Relaxed structures from a DFT study of the asymmetric 51.7° grain boundary (6 -8 5)/(2 0 -1) (Σ25) in fluorite CoSi2

They can include metastable forms and reference structures, such as a clean host or a free molecule. Learned potentials proposed many of the starting structures, and made any amorphous part.

A form of the boundary (123 Co and 246 Si atoms), relaxed in r2SCAN:
369
Lattice="9.9445 0 0.0026 1.4206 15.8832 -0.0116 -1.0127 -4.5821 29.5751" pbc="T T T"
Si 6.014 11.923 0.033
Co 2.496 7.305 0.066
Si 8.883 2.771 0.224
Co 6.056 6.132 0.339
Si 2.456 1.537 0.385
Si 9.587 10.734 0.364
Co 9.61 4.92 0.542
Si 3.186 9.477 0.469
Co 3.18 3.69 0.728
Si 6.089 0.338 0.778
Si 6.738 8.301 0.756
Si 10.313 7.071 0.892
Si 11.023 15.026 0.933
Co 6.784 2.501 1.144
Si 3.915 5.845 1.08
Si 4.612 13.779 1.16
Co 0.327 1.316 1.33
Si 7.481 4.676 1.403
Co 3.908 0.056 1.453
Si 8.194 12.612 1.523
Si 1.069 3.478 1.633
Si 1.748 11.418 1.706
Si 4.594 2.228 1.77
Si 5.324 10.174 1.922
Co 8.95 14.784 1.925
Co 2.472 13.572 2.018
Si 8.852 9.052 2.17
Si 1.794 -0.146 2.304
Si 8.189 1.063 2.266
Si 2.464 7.791 2.305
Co 6.033 12.324 2.319
Si 6.078 6.577 2.586
Si 6.748 14.499 2.564
Co 3.163 9.938 2.726
Co 9.597 11.186 2.696
Si 9.582 5.385 2.783
Si 3.191 4.172 2.962
Si 10.34 13.306 3.028
Co 10.247 7.549 3.114
Co 6.765 8.753 3.057
Si 3.879 12.093 3.097
Co 3.923 6.307 3.315
Si 6.855 2.899 3.414
Si 7.467 10.895 3.486
Si 0.324 1.814 3.553
Si 1.059 9.657 3.637
Si 3.966 0.515 3.663
Co 7.489 5.076 3.683
Si 4.616 8.476 3.746
Co 1.044 3.979 3.938
Co 4.662 2.674 3.997
Si 1.78 6.139 4.125
Si 8.147 7.252 4.078
Si 2.506 14.06 4.202
Si 8.981 15.195 4.163
Si 5.336 4.828 4.404
Co 1.853 0.38 4.532
Si 6.025 12.738 4.547
Si 2.526 2.555 4.795
Co 6.807 14.882 4.825
Co 8.208 1.476 4.879
Si 8.911 3.732 4.886
Si 3.149 10.38 4.946
Si 9.69 11.523 4.976
Si 5.921 1.194 5.202
Si 10.163 7.912 5.332
Si 6.728 9.12 5.317
Si 9.772 -0.036 5.381
Co 3.774 12.598 5.377
Si 4.621 14.751 5.437
Si 4 6.712 5.507
Co 10.5 13.722 5.494
Si 7.399 5.471 5.881
Co 7.471 11.302 5.879
Si 8.251 13.501 5.899
Co 4.533 8.889 6.008
Co 1.165 9.828 5.993
Si 1.045 4.749 6.08
Si 4.544 3.038 6.155
Si 5.188 11.012 6.226
Co 1.878 6.867 6.311
Co 8.167 7.598 6.456
Si 1.785 11.881 6.524
Si 1.548 1.315 6.589
Co 5.239 5.13 6.706
Si 8.925 9.787 6.687
Si 9.339 2.288 6.948
Si 4.979 -0.868 7.105
Si 7.353 0.835 7.108
Si 6.018 7.292 7.087
Co 9.045 4.569 7.301
Si 3.088 5.092 7.347
Si 4.416 13.29 7.344
Co 5.182 1.348 7.587
Co 2.255 13.797 7.573
Si 9.885 6.694 7.68
Co 3.886 7.247 7.762
Si 10.032 14.555 7.862
Si 1.812 8.197 8.146
Si 3.859 9.573 8.163
Si 7.924 12.945 8.172
Si 6.995 5.005 8.299
Si 6.053 11.437 8.319
Si 3.016 1.8 8.42
Si 0.843 0.037 8.463
Si 4.967 3.527 8.48
Co 1.667 10.391 8.593
Co 9.329 8.911 8.703
Co 8.727 0.964 8.809
Co 7.506 7.205 8.847
Co 5.895 13.655 8.874
Co 2.77 3.955 9.212
Si 0.639 4.801 9.218
Si 8.633 3.21 9.312
Si 9.55 11.091 9.389
Si 1.666 12.586 9.358
Si 4.473 -0.006 9.459
Si 6.563 1.562 9.464
Si 5.254 7.777 9.503
Si 7.291 9.38 9.494
Si 3.709 14.164 9.484
Si 2.983 6.237 9.579
Co 9.427 13.296 9.779
Co 0.795 7.016 9.874
Co 5.261 10.075 9.917
Co 2.326 0.436 10.142
Co 6.53 3.75 10.098
Si 1.02 9.195 10.541
Si 3.076 10.702 10.462
Si 8.031 -0.386 10.577
Si 0.173 1.17 10.641
Si 5.181 12.307 10.647
Si 7.334 13.94 10.629
Si 6.631 5.983 10.669
Si 4.4 4.35 10.787
Si 8.718 7.516 10.756
Si 2.328 2.564 10.85
Co 0.24 3.461 11.043
Co 8.812 9.783 11.117
Co 5.907 0.257 11.224
Co 3.027 12.879 11.192
Co 4.473 6.589 11.267
Si 10.145 5.667 11.734
Si 8.765 12.025 11.718
Si 10.831 13.58 11.7
Si 8.037 4.042 11.826
Si 2.291 7.243 11.758
Si 4.506 8.846 11.762
Si 6.648 10.413 11.786
Si 1.607 -0.791 11.903
Si 3.777 0.811 11.899
Si 5.873 2.462 11.884
Co 2.384 9.466 12.314
Co 9.42 -0.098 12.402
Co 6.64 12.629 12.371
Co 3.737 3.039 12.529
Co 8.03 6.256 12.476
Si 5.182 -1.039 13.012
Si 7.314 0.559 13.017
Si 9.45 2.157 12.958
Si 1.584 3.72 13.019
Si 3.749 5.297 13.045
Si 5.904 6.912 13.028
Si 8.064 8.529 12.987
Si 10.182 10.099 12.962
Si 2.345 11.66 12.998
Si 4.474 13.228 12.987
Co 1.601 5.961 13.524
Co 5.916 9.155 13.545
Co 10.156 12.333 13.527
Co 7.345 2.783 13.625
Co 3.039 -0.448 13.659
Si 1.648 8.196 14.123
Si 8.738 -1.346 14.216
Si 0.889 0.203 14.221
Si 7.33 4.997 14.247
Si 9.448 6.592 14.228
Si 3.765 9.76 14.152
Si 5.892 11.375 14.155
Si 8.045 12.979 14.16
Si 3.016 1.771 14.263
Si 5.199 3.401 14.252
Co 6.601 -0.693 14.792
Co 0.874 2.438 14.798
Co 5.18 5.639 14.786
Co 9.486 8.841 14.774
Co 3.759 11.972 14.78
Si 0.912 4.687 15.344
Si 3.03 6.282 15.325
Si 5.162 7.878 15.32
Si 7.345 9.508 15.309
Si 2.315 -1.7 15.412
Si 4.468 -0.096 15.417
Si 6.595 1.519 15.42
Si 8.712 3.083 15.449
Si 9.471 11.076 15.351
Si 1.622 12.625 15.356
Co 3.015 8.496 15.947
Co 7.321 11.727 15.913
Co 0.205 -1.054 16.045
Co 4.444 2.124 16.027
Co 8.759 5.318 16.048
Si 4.456 4.366 16.544
Si 6.611 5.982 16.527
Si 5.886 -1.949 16.585
Si 8.015 -0.381 16.574
Si 0.178 1.18 16.61
Si 2.297 2.75 16.585
Si 8.776 7.559 16.553
Si 0.91 9.121 16.614
Si 3.046 10.72 16.555
Si 5.178 12.318 16.56
Co 6.624 8.24 17.043
Co 2.33 5.023 17.096
Co 3.72 -1.35 17.201
Co 0.941 11.377 17.17
Co 7.976 1.813 17.258
Si 2.323 7.237 17.746
Si 4.487 8.817 17.688
Si 6.583 10.468 17.673
Si 8.753 12.07 17.669
Si 3.712 0.866 17.786
Si 5.854 2.433 17.81
Si 8.07 4.035 17.814
Si 0.215 5.612 17.838
Si -0.47 -2.301 17.872
Si 1.595 -0.747 17.854
Co 5.887 4.69 18.305
Co 4.453 11.022 18.348
Co 7.333 -1.601 18.38
Co 1.548 1.496 18.455
Co 10.12 7.818 18.529
Si 8.032 8.715 18.722
Si 1.642 3.762 18.816
Si 5.96 6.929 18.785
Si 3.026 -2.661 18.943
Si 5.179 -1.028 18.925
Si 3.729 5.296 18.903
Si 10.187 10.109 18.931
Si 9.341 2.084 19.031
Si 2.33 11.664 18.994
Si 7.284 0.577 19.11
Co 8.034 10.843 19.43
Co 3.83 7.529 19.473
Co 5.099 1.203 19.655
Co 9.565 4.263 19.698
Co 0.933 -2.018 19.793
Si 7.378 5.042 19.993
Si 6.651 -2.885 20.088
Si 3.07 1.899 20.078
Si 5.106 3.502 20.069
Si 3.797 9.717 20.108
Si 5.887 11.285 20.113
Si 8.694 -1.307 20.214
Si 0.81 0.188 20.183
Si 1.727 8.069 20.26
Si 9.721 6.478 20.354
Co 7.591 7.323 20.36
Co 4.465 -2.376 20.698
Co 2.854 4.073 20.725
Co 1.633 10.315 20.763
Co 1.032 2.368 20.869
Co 8.693 0.888 20.979
Si 5.393 7.752 21.092
Si 9.517 11.242 21.109
Si 7.344 9.479 21.152
Si 4.307 -0.158 21.253
Si 3.365 6.274 21.273
Si 2.436 -1.666 21.4
Si 6.501 1.706 21.409
Si 8.548 3.082 21.426
Si 0.328 -3.276 21.71
Co 6.474 4.032 21.81
Si 0.476 4.585 21.892
Co 8.105 -2.518 21.999
Co 5.178 9.931 21.985
Si 5.944 -2.011 22.228
Si 7.272 6.187 22.225
Co 1.315 6.71 22.271
Si 4.342 3.986 22.485
Si 3.007 10.444 22.463
Si 5.382 12.147 22.467
Si 1.021 8.991 22.624
Si 1.436 1.492 22.885
Co 5.121 6.149 22.866
Si 8.575 -0.602 23.048
Si 8.812 9.964 22.983
Co 2.193 3.681 23.116
Si 5.172 0.267 23.346
Co 8.482 4.412 23.261
Si 5.816 8.241 23.417
Si 9.316 6.53 23.492
Co 9.195 1.451 23.579
Co 5.827 2.39 23.564
Si 2.109 -2.223 23.673
Co 2.889 -0.024 23.693
Si 2.961 5.808 23.691
Si 5.739 -3.473 24.135
Co -0.14 -2.443 24.078
Si 6.361 4.567 24.065
Co 6.586 -1.32 24.195
Si 0.198 3.367 24.24
Si 0.588 11.315 24.191
Si 3.633 2.158 24.255
Si 4.44 10.085 24.37
Si 0.67 -0.244 24.596
Si 7.211 0.899 24.626
Co 3.553 -3.603 24.747
Si 1.449 7.547 24.686
Co 2.152 9.803 24.693
Si 7.834 8.724 24.777
Si 4.335 -1.459 25.025
Co 8.507 10.899 25.04
Si 5.024 6.45 25.168
Si 1.379 -3.916 25.409
Si 7.854 -2.781 25.37
Si 8.581 5.139 25.447
Si 2.213 4.027 25.494
Co 9.316 7.299 25.634
Co 5.698 8.604 25.575
Si 5.744 2.803 25.826
Si 9.301 1.622 25.935
Co 2.871 6.202 25.889
Si 6.394 10.764 25.909
Si 10.036 9.465 26.019
Si 2.893 0.383 26.086
Si 3.505 8.38 26.158
Co 6.437 4.972 26.257
Si 0.02 -2.027 26.544
Si 6.481 -0.814 26.475
Co 3.596 2.525 26.515
Co 0.113 3.73 26.458
Si 7.169 7.107 26.61
Co 7.197 1.341 26.846
Si 0.778 5.894 26.789
Co 0.763 0.093 26.876
Si 3.612 -3.22 27.008
Si 4.283 4.701 26.985
Co 4.327 -1.046 27.253
Si 7.896 3.488 27.267
Si 2.171 10.216 27.306
Si 8.567 11.425 27.268
Si 1.509 2.227 27.402
Co 1.41 -3.505 27.647
Co 7.888 -2.293 27.554
Si 5.036 1.104 27.65
Si 5.766 9.051 27.802
Si 8.613 -0.139 27.866
Si 9.291 7.801 27.939
Si 2.166 -1.333 28.049
Co 6.452 11.223 28.119
Si 2.879 6.603 28.169
Co 10.033 9.963 28.242
Si 5.748 -2.5 28.412
Co 3.576 8.778 28.428
Si 6.445 5.433 28.492
Si -0.663 -3.747 28.639
Si 0.048 4.208 28.68
Si 3.622 2.978 28.816
Co 7.18 7.589 28.844
Si 4.271 10.941 28.794
Co 0.75 6.359 29.03
Si 7.175 1.801 29.103
Si 0.773 0.545 29.208
Co 4.304 5.147 29.233
Si 7.904 9.742 29.187
Si 1.477 8.507 29.348
Si 4.347 -0.644 29.539
Co 7.864 3.974 29.505

A form of the boundary (123 Co and 246 Si atoms), relaxed in r2SCAN:
369
Lattice="9.9445 0 -0.0115 1.4206 15.8832 -0.0081 -0.968 -4.4898 29.5473" pbc="T T T"
Si 6.029 11.919 0.009
Co 2.486 7.311 0.078
Si 8.88 2.791 0.261
Si 9.593 10.727 0.337
Si 2.453 1.543 0.399
Co 6.056 6.128 0.372
Si 3.181 9.488 0.435
Co 9.618 4.932 0.616
Si 6.74 8.303 0.732
Si 6.081 0.35 0.773
Co 3.169 3.695 0.772
Si 10.313 7.093 0.93
Si 11.018 15.023 0.92
Si 3.91 5.854 1.107
Si 4.623 13.772 1.143
Co 6.779 2.519 1.158
Co 0.319 1.324 1.344
Co 3.908 0.062 1.457
Si 7.48 4.687 1.464
Si 8.205 12.606 1.486
Si 1.071 3.479 1.687
Si 1.745 11.389 1.652
Si 4.599 2.234 1.8
Si 5.327 10.184 1.877
Co 8.941 14.783 1.901
Co 2.468 13.532 1.972
Si 8.856 9.037 2.158
Si 1.782 -0.19 2.251
Si 8.167 1.068 2.253
Si 2.477 7.804 2.308
Co 6.061 12.317 2.305
Si 6.089 6.581 2.614
Si 6.752 14.497 2.566
Co 3.181 9.949 2.688
Co 9.604 11.169 2.672
Si 9.604 5.388 2.849
Si 3.193 4.174 3.008
Co 6.744 8.768 3.003
Si 10.323 13.292 2.981
Si 3.901 12.097 3.064
Co 10.267 7.569 3.169
Co 3.932 6.303 3.343
Si 6.831 2.935 3.441
Si 7.495 10.887 3.477
Si 0.293 1.792 3.561
Si 1.093 9.683 3.647
Si 3.956 0.493 3.663
Si 4.609 8.489 3.727
Co 7.512 5.122 3.754
Co 4.629 2.671 4.042
Co 1.045 3.954 4.053
Si 1.807 6.15 4.114
Si 8.15 7.333 4.099
Si 8.92 15.195 4.124
Si 2.473 13.944 4.16
Co 1.8 0.23 4.474
Si 5.35 4.829 4.455
Si 6.062 12.721 4.534
Si 2.505 2.397 4.693
Co 6.781 14.894 4.846
Co 8.145 1.499 4.881
Si 8.876 3.724 4.948
Si 3.188 10.426 4.888
Si 9.72 11.5 4.97
Si 6.639 9.173 5.229
Si 9.646 -0.026 5.253
Si 5.86 1.227 5.253
Si 10.131 8.035 5.407
Co 3.838 12.588 5.378
Co 10.42 13.697 5.44
Si 4.652 14.711 5.413
Si 4.042 6.758 5.522
Co 7.526 11.258 5.907
Si 8.225 13.473 5.883
Si 7.534 5.621 5.956
Co 4.479 8.945 5.998
Co 1.304 9.865 6.011
Si 0.946 5.015 6.08
Si 4.364 3.111 6.221
Co 1.907 6.974 6.284
Si 5.222 11.03 6.255
Co 8.113 7.912 6.42
Si 1.584 1.027 6.53
Si 1.843 12.066 6.519
Co 2.567 14.616 6.545
Co 5.329 5.215 6.73
Co 2.002 3.208 6.762
Si 9.401 2.171 6.938
Si 9.186 9.97 6.955
Si 5.069 -0.849 7.119
Si 7.341 0.825 7.11
Si 6.041 7.383 7.104
Co 9.15 4.407 7.314
Si 3.135 5.179 7.28
Si 4.312 13.323 7.385
Co 5.197 1.365 7.617
Si 9.623 6.664 7.687
Si 10.208 14.491 7.736
Co 3.878 7.326 7.777
Si 1.768 8.261 8.133
Si 3.829 9.634 8.152
Si 7.935 13.017 8.182
Si 7.151 5.092 8.325
Si 6.106 11.454 8.336
Si 3.048 1.861 8.384
Si 0.877 0.001 8.5
Si 5.083 3.589 8.465
Co 1.622 10.529 8.465
Co 8.761 0.881 8.782
Co 7.522 7.36 8.872
Co 5.88 13.682 8.857
Co 2.799 3.999 9.131
Si 0.66 4.802 9.223
Si 8.689 3.153 9.318
Si 9.442 11.074 9.31
Si 1.666 12.607 9.351
Si 4.494 0.036 9.466
Si 6.61 1.597 9.458
Si 5.268 7.855 9.502
Si 7.342 9.506 9.463
Si 2.967 6.266 9.55
Si 3.82 14.232 9.595
Co 9.51 13.351 9.717
Co 0.728 7.039 9.781
Co 5.219 10.133 9.925
Co 2.327 0.507 10.118
Co 6.601 3.798 10.09
Si 0.953 9.251 10.449
Si 3.044 10.733 10.449
Si 8.034 -0.348 10.596
Si 0.167 1.232 10.636
Si 7.367 13.991 10.597
Si 4.412 4.387 10.742
Si 6.652 6.055 10.651
Si 5.198 12.341 10.655
Si 2.352 2.655 10.825
Si 8.721 7.615 10.751
Co 0.243 3.492 11.065
Co 8.785 9.888 11.135
Co 5.921 0.309 11.221
Co 4.464 6.625 11.238
Co 3.019 12.925 11.163
Si 10.134 5.714 11.707
Si 2.265 7.281 11.71
Si 8.778 12.111 11.699
Si 10.839 13.627 11.71
Si 8.053 4.105 11.842
Si 4.49 8.878 11.755
Si 6.625 10.462 11.78
Si 1.617 -0.724 11.907
Si 3.789 0.872 11.882
Si 5.902 2.518 11.875
Co 2.342 9.492 12.256
Co 9.431 -0.049 12.397
Co 6.655 12.698 12.351
Co 3.763 3.092 12.511
Co 8.035 6.33 12.462
Si 5.197 -0.98 13.013
Si 7.325 0.614 13.021
Si 9.462 2.206 12.961
Si 1.601 3.77 13
Si 3.754 5.346 13.025
Si 5.898 6.964 13.007
Si 8.046 8.594 12.978
Si 10.17 10.144 12.958
Si 2.337 11.696 12.959
Si 4.483 13.279 12.971
Co 1.602 6.014 13.502
Co 5.892 9.205 13.539
Co 10.158 12.382 13.516
Co 3.05 -0.397 13.638
Co 7.362 2.833 13.633
Si 1.631 8.245 14.094
Si 3.737 9.807 14.108
Si 5.894 11.427 14.135
Si 8.047 13.03 14.149
Si 8.74 -1.3 14.207
Si 0.901 0.259 14.216
Si 3.032 1.826 14.247
Si 5.217 3.455 14.238
Si 7.335 5.057 14.23
Si 9.449 6.645 14.219
Co 3.75 12.023 14.742
Co 6.613 -0.642 14.802
Co 0.892 2.494 14.78
Co 5.181 5.691 14.772
Co 9.471 8.888 14.764
Si 0.914 4.737 15.325
Si 3.028 6.325 15.314
Si 5.146 7.927 15.307
Si 7.331 9.556 15.297
Si 9.462 11.122 15.329
Si 1.623 12.681 15.337
Si 2.316 -1.648 15.395
Si 4.469 -0.046 15.41
Si 6.626 1.575 15.436
Si 8.732 3.137 15.45
Co 3.001 8.548 15.911
Co 7.313 11.778 15.906
Co 0.205 -1.001 16.028
Co 4.471 2.176 16.005
Co 8.761 5.368 16.043
Si 4.465 4.418 16.538
Si 6.609 6.036 16.52
Si 8.762 7.612 16.545
Si 3.038 10.768 16.523
Si 5.166 12.361 16.532
Si 5.88 -1.897 16.573
Si 8.026 -0.315 16.585
Si 0.192 1.237 16.587
Si 2.317 2.787 16.566
Si 0.901 9.176 16.584
Co 6.6 8.29 17.033
Co 2.328 5.052 17.082
Co 0.932 11.431 17.147
Co 3.708 -1.316 17.193
Co 8.021 1.89 17.288
Si 8.746 12.106 17.637
Si 2.31 7.276 17.703
Si 4.46 8.863 17.669
Si 6.574 10.51 17.662
Si -0.476 -2.245 17.835
Si 1.585 -0.729 17.846
Si 3.738 0.919 17.764
Si 5.873 2.504 17.789
Si 8.098 4.1 17.835
Si 0.229 5.667 17.837
Co 5.899 4.757 18.307
Co 4.442 11.072 18.323
Co 7.344 -1.544 18.382
Co 1.578 1.494 18.409
Co 10.12 7.89 18.479
Si 8.011 8.727 18.719
Si 1.642 3.767 18.793
Si 5.951 6.995 18.802
Si 2.995 -2.61 18.948
Si 5.165 -0.959 18.889
Si 3.711 5.326 18.894
Si 10.196 10.149 18.909
Si 2.329 11.729 18.949
Si 7.319 0.648 19.095
Si 9.41 2.13 19.096
Co 8.036 10.874 19.426
Co 3.762 7.583 19.454
Co 5.144 1.249 19.619
Co 0.853 -1.97 19.827
Co 9.635 4.342 19.764
Si 6.542 -2.851 19.949
Si 5.095 3.527 20.043
Si 7.396 5.115 19.994
Si 3.021 1.876 20.081
Si 3.753 9.785 20.086
Si 5.869 11.346 20.079
Si 8.697 -1.225 20.193
Si 0.921 0.308 20.235
Si 1.674 8.228 20.226
Si 9.703 6.579 20.321
Co 7.564 7.382 20.413
Co 4.483 -2.3 20.687
Co 2.841 4.021 20.672
Co 1.602 10.501 20.762
Si 9.486 11.38 21.044
Co 8.741 0.853 21.08
Si 5.28 7.793 21.079
Si 4.257 -0.072 21.208
Si 3.212 6.289 21.219
Si 7.315 9.521 21.16
Si 2.428 -1.635 21.362
Si 6.534 1.747 21.393
Si 8.595 3.12 21.411
Si 0.155 -3.11 21.808
Co 6.485 4.055 21.768
Si 0.74 4.717 21.858
Co 5.166 10.016 21.928
Si 6.051 -1.942 22.16
Co 1.212 6.975 22.23
Si 7.228 6.203 22.264
Si 4.322 3.998 22.44
Si 3.022 10.557 22.434
Si 5.294 12.231 22.425
Si 1.176 1.412 22.589
Si 0.962 9.21 22.606
Co 5.034 6.167 22.814
Co 8.361 8.173 22.783
Co 7.796 -3.234 23
Si 8.52 -0.684 23.025
Si 8.779 10.354 23.014
Co 2.25 3.47 23.125
Si 5.141 0.351 23.289
Co 8.456 4.408 23.261
Si 5.999 8.27 23.324
Co 9.059 1.517 23.534
Co 5.884 2.437 23.547
Si 9.417 6.366 23.465
Co 2.837 0.124 23.637
Si 2.829 5.76 23.588
Si 2.138 -2.091 23.661
Si 6.321 4.624 24.022
Si 5.711 -3.33 24.132
Co -0.057 -2.315 24.104
Si 0.232 3.346 24.137
Co 6.525 -1.207 24.166
Si 3.724 2.209 24.316
Si 4.503 10.154 24.291
Si 0.717 11.407 24.292
Si 0.643 -0.119 24.575
Si 1.487 7.657 24.597
Co 3.582 -3.513 24.699
Si 7.175 0.956 24.656
Co 2.218 9.882 24.663
Si 7.858 8.985 24.851
Si 4.301 -1.34 25.011
Si 5.013 6.552 25.09
Co 8.563 11.151 25.07
Si 1.443 -3.813 25.42
Si 7.89 -2.562 25.384
Si 2.213 4.049 25.445
Si 8.556 5.231 25.43
Co 9.318 7.428 25.492
Co 5.734 8.711 25.502
Si 5.754 2.893 25.817
Co 2.851 6.259 25.791
Si 9.27 1.698 25.898
Si 6.406 10.888 25.882
Si 10.07 9.589 25.983
Si 2.868 0.494 26.068
Si 3.532 8.446 26.103
Co 6.431 5.079 26.201
Co 0.096 3.812 26.375
Si 6.462 -0.716 26.48
Co 3.619 2.614 26.541
Si 7.17 7.208 26.537
Si 0.04 -1.911 26.563
Si 0.758 5.993 26.695
Co 0.759 0.212 26.873
Co 7.182 1.432 26.857
Si 4.274 4.801 26.93
Si 3.611 -3.115 26.979
Co 4.302 -0.935 27.24
Si 7.886 3.577 27.236
Si 2.196 10.313 27.292
Si 8.581 11.572 27.293
Si 1.507 2.345 27.386
Co 1.422 -3.402 27.643
Co 7.895 -2.15 27.573
Si 5.036 1.198 27.667
Si 5.764 9.147 27.744
Si 8.618 -0.008 27.893
Si 9.292 7.903 27.857
Si 2.158 -1.224 28.058
Si 2.883 6.694 28.08
Co 6.455 11.32 28.087
Co 10.044 10.058 28.2
Si 5.74 -2.391 28.402
Si 6.453 5.527 28.438
Co 3.584 8.862 28.387
Si -0.655 -3.641 28.624
Si 0.05 4.288 28.615
Si 3.623 3.079 28.812
Co 7.194 7.686 28.772
Si 4.282 11.031 28.771
Co 0.745 6.449 28.929
Si 7.182 1.894 29.109
Si 7.91 9.838 29.145
Si 0.77 0.654 29.207
Co 4.307 5.254 29.173
Si 1.483 8.591 29.283
Si 4.334 -0.538 29.535
Co 7.877 4.071 29.467
